Relaxed structures: I41/a CaZnF4(001) on Fm-3m KBr(100)

4 cells of CaZnF4(001) on 5 of KBr(100), with [010] along [01-3]; the film is strained by −1.2% and −1.2% in the plane and +1.2% along its normal. The learned potential PET-MAD placed the film on the substrate, for up to three pairs of terminations. DFT then relaxed up to 6 Å on each side of the interface, with the rest of the substrate held and the rest of the film rigid, and the same atoms of each slab alone.

The interface (30 Br, 28 Ca, 112 F, 30 K and 28 Zn atoms), relaxed in r2SCAN+rVV10:
228
Lattice="4.6282 9.2563 0 -9.2563 4.6282 0 0 0 50.4" pbc="T T F"
K -2.313 2.314 6.591
Br -4.628 4.626 6.575
Br 0 4.626 6.575
K -6.941 6.942 6.591
K -2.313 6.942 6.591
K 2.315 6.942 6.591
Br -4.628 9.254 6.575
Br 0 9.254 6.575
Br 4.628 9.254 6.575
K -2.313 11.57 6.591
K -9.245 4.636 9.845
K -4.617 4.636 9.845
K 0.012 4.636 9.845
K -4.617 9.264 9.845
K 0.012 9.264 9.845
Br -2.319 2.313 9.856
Br -6.947 6.941 9.856
Br -2.319 6.941 9.856
Br 2.31 6.941 9.856
Br -2.319 11.569 9.856
Br 0 0 13.126
K -2.314 2.314 13.126
Br -4.628 4.628 13.126
Br 0 4.628 13.126
K -6.942 6.942 13.126
K -2.314 6.942 13.126
K 2.314 6.942 13.126
Br -4.628 9.256 13.126
Br 0 9.256 13.126
K -2.314 11.57 13.126
K 0 0 16.399
Br -2.314 2.314 16.399
K -4.628 4.628 16.399
K 0 4.628 16.399
Br -6.942 6.942 16.399
Br -2.314 6.942 16.399
Br 2.314 6.942 16.399
K -4.628 9.256 16.399
K 0 9.256 16.399
Br -2.314 11.57 16.399
Br -4.641 4.631 19.641
K 2.298 6.882 19.602
K -2.265 6.954 19.603
Br -4.585 13.835 19.643
K -2.298 2.29 19.686
Br -0.017 4.58 19.724
Br -4.609 9.232 19.701
Br 0.047 9.257 19.725
K -2.273 11.52 19.749
K -6.951 6.948 19.757
Br 2.366 6.592 22.745
K -4.404 4.776 22.807
Br -2.296 7.191 22.754
K 4.47 9.011 22.811
Br -2.285 2.266 22.968
K -4.597 9.202 23.068
K -0.157 4.643 23.161
K 0.227 9.135 23.156
Br -7.058 6.589 23.433
Br -2.126 11.822 23.449
F -4.721 5.34 25.315
F -1.456 5.899 25.34
F 1.524 7.856 25.343
F -5.972 8.787 25.304
F -3.216 9.605 25.304
F -4.473 13.05 25.317
F -0.084 3.273 25.391
F 0.154 10.482 25.392
Zn -5.774 6.929 25.79
Zn -3.411 11.464 25.791
Ca 0.11 1.224 26.24
Ca -4.667 3.279 26.233
Ca 2.412 5.991 26.232
Ca -2.338 7.771 26.227
Zn -1.02 4.498 26.557
Zn 1.091 9.259 26.559
F -7.069 6.147 27.033
F -2.114 12.24 27.036
F -2.619 3.602 27.093
F 2.691 10.152 27.096
F -4.358 7.417 27.173
F -4.824 10.972 27.177
F 0.494 5.446 27.288
F -0.422 8.31 27.29
F -0.228 2.816 28.009
F -1.977 6.23 27.987
F 2.05 7.526 27.99
F -6.595 8.967 27.973
F -2.588 9.417 27.973
F 0.3 10.941 28.008
F -8.96 4.48 28.066
F -4.851 4.649 28.064
Ca -6.905 4.563 28.91
Ca -4.591 9.192 28.879
Ca -2.278 2.25 28.986
Zn 1.299 3.49 28.994
Zn -3.539 5.69 28.975
Ca 0.036 6.877 29.016
Zn 3.614 8.065 28.977
Zn -1.224 10.265 28.993
F -7.254 6.595 29.919
F -1.929 11.787 29.919
F -2.662 4.273 29.975
F 0.442 4.859 30.029
F -4.215 7.175 29.961
F -0.37 8.895 30.029
F 2.735 9.482 29.974
F -4.969 11.207 29.964
F -3.824 1.966 30.71
F -0.732 2.532 30.71
F -8.452 4.28 30.71
F -5.36 4.846 30.71
F -1.509 6.594 30.71
F 1.582 7.16 30.71
F -6.138 8.908 30.71
F -3.046 9.474 30.71
Zn 0.037 1.092 31.728
Zn -4.591 3.407 31.728
Ca -1.119 4.563 31.727
Zn 2.351 5.721 31.728
Ca -5.747 6.877 31.727
Zn -2.277 8.035 31.728
Ca 1.195 9.191 31.727
Ca -3.433 11.505 31.727
F -3.15 4.174 32.745
F 0.91 4.951 32.744
F -7.778 6.488 32.745
F -3.718 7.265 32.744
F -0.836 8.802 32.745
F 3.224 9.579 32.744
F -5.464 11.116 32.745
F -1.404 11.893 32.744
F -0.836 3.016 33.473
F -5.464 5.33 33.473
F -1.404 6.109 33.475
F 1.478 7.644 33.473
F -6.032 8.423 33.475
F -3.15 9.959 33.473
F 0.91 10.737 33.475
F -3.718 13.051 33.475
Zn -2.277 2.249 34.491
Ca 1.194 3.406 34.491
Zn -6.905 4.563 34.491
Ca -3.434 5.72 34.491
Zn 0.037 6.877 34.491
Ca 3.508 8.034 34.491
Zn -4.591 9.191 34.491
Ca -1.12 10.348 34.491
F -1.509 0.808 35.508
F -6.137 3.123 35.508
F -3.046 3.689 35.507
F 0.805 5.437 35.508
F -7.675 6.004 35.507
F -3.823 7.751 35.508
F -0.732 8.318 35.507
F -5.361 10.632 35.507
F -0.352 3.123 36.238
F -4.981 5.437 36.238
F -1.889 6.003 36.238
F 1.962 7.751 36.238
F -6.518 8.317 36.238
F -2.667 10.065 36.238
F 0.425 10.631 36.238
F -4.203 12.945 36.238
Ca 0.038 1.092 37.255
Ca -4.59 3.406 37.255
Zn -1.12 4.564 37.256
Ca 2.352 5.72 37.255
Zn -5.748 6.878 37.256
Ca -2.276 8.034 37.255
Zn 1.194 9.192 37.256
Zn -3.434 11.506 37.256
F -2.561 3.794 38.271
F 0.321 5.331 38.272
F -7.189 6.108 38.271
F -4.307 7.645 38.272
F -0.247 8.422 38.271
F 2.635 9.959 38.272
F -4.875 10.736 38.271
F -1.993 12.273 38.272
F -0.255 2.616 39.026
F -4.883 4.93 39.026
F -1.982 6.508 39.023
F 2.059 7.244 39.026
F -6.61 8.822 39.023
F -2.569 9.558 39.026
F 0.332 11.136 39.023
F -4.296 13.45 39.023
Zn 1.193 3.411 39.997
Zn -3.435 5.725 39.997
Zn 3.507 8.04 39.997
Zn -1.121 10.354 39.997
Ca -2.278 2.253 40.052
Ca -6.906 4.567 40.052
Ca 0.036 6.881 40.052
Ca -4.592 9.195 40.052
F -2.619 4.303 40.98
F 0.371 4.83 40.977
F -7.247 6.617 40.98
F -4.257 7.144 40.977
F -0.305 8.931 40.98
F 2.685 9.459 40.977
F -4.933 11.246 40.98
F -1.943 11.773 40.977
F -3.824 1.986 41.871
F -0.741 2.521 41.871
F -8.452 4.3 41.871
F -5.369 4.835 41.871
F -1.509 6.614 41.871
F 1.573 7.15 41.871
F -6.138 8.928 41.871
F -3.055 9.464 41.871
Ca -1.125 4.566 42.738
Ca -5.753 6.881 42.738
Ca 1.19 9.195 42.738
Ca -3.439 11.509 42.738
Zn 0.032 1.095 42.944
Zn -4.596 3.409 42.944
Zn 2.346 5.723 42.944
Zn -2.282 8.037 42.944
F -3.04 4.079 43.772
F 0.786 5.063 43.774
F -7.668 6.393 43.772
F -3.842 7.377 43.774
F -0.726 8.707 43.772
F 3.1 9.691 43.774
F -5.354 11.022 43.772
F -1.528 12.005 43.774

The strained slab of I41/a CaZnF4(001) alone (28 Ca, 112 F and 28 Zn atoms), relaxed in r2SCAN+rVV10:
168
Lattice="4.6282 9.2563 0 -9.2563 4.6282 0 0 0 32" pbc="T T F"
F -0.451 3.005 6.745
F -5.08 5.321 6.746
F -1.777 6.114 6.745
F 1.863 7.636 6.746
F -6.405 8.431 6.745
F -2.767 9.947 6.746
F 0.537 10.744 6.745
F -4.09 13.056 6.745
Zn -1.116 4.559 7.582
Zn -5.746 6.875 7.582
Zn 1.196 9.19 7.582
Zn -3.43 11.501 7.582
Ca 0.04 1.087 7.759
Ca -4.588 3.403 7.759
Ca 2.354 5.718 7.759
Ca -2.275 8.03 7.759
F -2.551 3.782 8.626
F 0.318 5.335 8.628
F -7.18 6.096 8.627
F -4.31 7.648 8.629
F -0.238 8.41 8.626
F 2.632 9.963 8.629
F -4.866 10.725 8.627
F -1.996 12.276 8.629
F -0.226 2.591 9.515
F -4.854 4.905 9.516
F -2.008 6.524 9.514
F 2.088 7.22 9.516
F -6.636 8.839 9.514
F -2.54 9.533 9.515
F 0.306 11.152 9.514
F -4.322 13.467 9.514
Ca -2.275 2.246 10.445
Ca -6.903 4.56 10.445
Ca 0.039 6.874 10.445
Ca -4.589 9.188 10.445
Zn 1.196 3.403 10.505
Zn -3.432 5.717 10.506
Zn 3.51 8.031 10.506
Zn -1.118 10.345 10.505
F -2.644 4.262 11.471
F 0.407 4.857 11.471
F -7.272 6.577 11.471
F -4.221 7.171 11.471
F -0.33 8.891 11.471
F 2.721 9.485 11.471
F -4.958 11.205 11.472
F -1.907 11.799 11.471
F -3.822 1.963 12.22
F -0.731 2.529 12.22
F -8.45 4.277 12.22
F -5.359 4.843 12.22
F -1.508 6.591 12.22
F 1.583 7.157 12.22
F -6.136 8.905 12.22
F -3.045 9.471 12.22
Zn 0.039 1.089 13.238
Zn -4.589 3.403 13.238
Ca -1.117 4.56 13.237
Zn 2.353 5.717 13.238
Ca -5.746 6.874 13.237
Zn -2.275 8.031 13.238
Ca 1.197 9.188 13.237
Ca -3.432 11.502 13.237
F -3.148 4.171 14.255
F 0.912 4.948 14.254
F -7.777 6.485 14.255
F -3.716 7.262 14.254
F -0.834 8.799 14.255
F 3.226 9.576 14.254
F -5.463 11.113 14.255
F -1.402 11.89 14.254
F -0.834 3.013 14.983
F -5.463 5.327 14.983
F -1.403 6.105 14.985
F 1.48 7.641 14.983
F -6.031 8.419 14.985
F -3.149 9.955 14.983
F 0.912 10.734 14.985
F -3.717 13.048 14.985
Zn -2.275 2.245 16
Ca 1.196 3.403 16
Zn -6.903 4.559 16
Ca -3.432 5.717 16
Zn 0.039 6.874 16
Ca 3.51 8.031 16
Zn -4.589 9.188 16
Ca -1.118 10.345 16
F -1.507 0.805 17.018
F -6.135 3.119 17.018
F -3.045 3.686 17.016
F 0.807 5.434 17.018
F -7.673 6 17.016
F -3.821 7.748 17.018
F -0.731 8.314 17.016
F -5.359 10.629 17.016
F -0.351 3.12 17.747
F -4.979 5.434 17.747
F -1.888 6 17.747
F 1.963 7.748 17.747
F -6.516 8.314 17.747
F -2.665 10.062 17.747
F 0.426 10.628 17.747
F -4.202 12.942 17.747
Ca 0.04 1.089 18.764
Ca -4.589 3.403 18.764
Zn -1.118 4.56 18.765
Ca 2.354 5.717 18.764
Zn -5.746 6.874 18.765
Ca -2.275 8.031 18.764
Zn 1.196 9.188 18.765
Zn -3.432 11.503 18.765
F -2.559 3.791 19.781
F 0.323 5.328 19.782
F -7.188 6.105 19.781
F -4.305 7.642 19.782
F -0.245 8.419 19.781
F 2.637 9.956 19.782
F -4.873 10.733 19.781
F -1.991 12.27 19.782
F -0.253 2.613 20.535
F -4.881 4.927 20.535
F -1.98 6.504 20.533
F 2.061 7.241 20.535
F -6.609 8.818 20.533
F -2.567 9.555 20.535
F 0.334 11.132 20.533
F -4.295 13.447 20.533
Zn 1.195 3.408 21.506
Zn -3.433 5.722 21.506
Zn 3.509 8.036 21.506
Zn -1.119 10.35 21.506
Ca -2.276 2.25 21.562
Ca -6.904 4.564 21.562
Ca 0.038 6.878 21.562
Ca -4.59 9.192 21.562
F -2.618 4.3 22.489
F 0.373 4.827 22.487
F -7.246 6.614 22.489
F -4.255 7.141 22.487
F -0.303 8.928 22.489
F 2.687 9.455 22.487
F -4.932 11.242 22.489
F -1.942 11.769 22.487
F -3.822 1.983 23.381
F -0.739 2.518 23.381
F -8.45 4.297 23.381
F -5.367 4.832 23.381
F -1.508 6.611 23.381
F 1.575 7.146 23.381
F -6.136 8.925 23.381
F -3.053 9.46 23.381
Ca -1.123 4.563 24.248
Ca -5.751 6.877 24.248
Ca 1.191 9.191 24.248
Ca -3.437 11.506 24.248
Zn 0.034 1.092 24.453
Zn -4.595 3.406 24.453
Zn 2.348 5.72 24.453
Zn -2.28 8.034 24.453
F -3.038 4.076 25.281
F 0.788 5.06 25.284
F -7.667 6.39 25.281
F -3.84 7.374 25.284
F -0.724 8.704 25.281
F 3.102 9.688 25.284
F -5.352 11.018 25.281
F -1.526 12.002 25.284
